Relaxed crystal structures

TlInS2 (R-3m), relaxed in PBE:
{"group": "R-3m", "cell": {"a": 3.918, "c": 22.471}, "sites": [["Tl", "3a", 0, 0, 0], ["In", "3b", 0, 0, 0.5], ["S", "6c", 0, 0, 0.2309]]}

TlAgS (Pnma), relaxed in PBE:
{"group": "Pnma", "cell": {"a": 9.334, "b": 4.391, "c": 7.411}, "sites": [["Tl", "4c", 0.0011, 0.25, 0.742], ["Ag", "4c", 0.2424, 0.25, 0.078], ["S", "4c", 0.7842, 0.25, 0.0855]]}

TlAg3S2 (C2/m), relaxed in PBE:
{"group": "C2/m", "cell": {"a": 16.563, "b": 4.345, "c": 9.436, "beta": 120.72}, "sites": [["Tl", "4i", 0.8624, 0, 0.9957], ["Ag", "4i", 0.5973, 0, 0.6488], ["Ag", "4i", 0.9323, 0, 0.595], ["Ag", "4i", 0.3288, 0, 0.6944], ["S", "4i", 0.49, 0, 0.771], ["S", "4i", 0.8086, 0, 0.2853]]}

TlAg5S3 (P63/mcm), relaxed in PBE:
{"group": "P6_3/mcm", "cell": {"a": 7.839, "c": 8.039}, "sites": [["Tl", "2b", 0, 0, 0], ["Ag", "4c", "1/3", "2/3", 0.25], ["Ag", "6f", 0.5, 0, 0], ["S", "6g", 0.3313, 0, 0.25]]}

Tl2Sn2S5 (C2/c), relaxed in PBE:
{"group": "C2/c", "cell": {"a": 10.802, "b": 9.499, "c": 10.993, "beta": 101.32}, "sites": [["Tl", "8f", 0.8685, 0.4124, 0.1314], ["Sn", "8f", 0.9032, 0.8526, 0.0556], ["S", "8f", 0.1101, 0.8885, 0.9653], ["S", "8f", 0.6648, 0.8493, 0.0847], ["S", "4e", 0, 0.7287, 0.25]]}

TlAsS2 (R-3m), relaxed in PBE:
{"group": "R-3m", "cell": {"a": 3.825, "c": 22.209}, "sites": [["Tl", "3a", 0, 0, 0], ["As", "3b", 0, 0, 0.5], ["S", "6c", 0, 0, 0.2299]]}

TlAg5S4 (Cmc21), relaxed in PBE:
{"group": "Cmc2_1", "cell": {"a": 7.582, "b": 13.425, "c": 8.582}, "sites": [["Tl", "4a", 0, 0.3049, 0.134], ["Ag", "4a", 0.5, 0.3528, 0.2306], ["Ag", "8b", 0.213, 0.0689, 0.3685], ["Ag", "8b", 0.312, 0.1095, 0.044], ["S", "4a", 0, 0.0006, 0.0684], ["S", "4a", 0.5, 0.0092, 0.2238], ["S", "8b", 0.2608, 0.2582, 0.3611]]}

TlAg3S2 (P-3m1), relaxed in PBE:
{"group": "P-3m1", "cell": {"a": 5.882, "c": 5.664}, "sites": [["Tl", "1b", 0, 0, 0.5], ["Ag", "3e", 0.5, 0, 0], ["S", "2d", "1/3", "2/3", 0.2986]]}
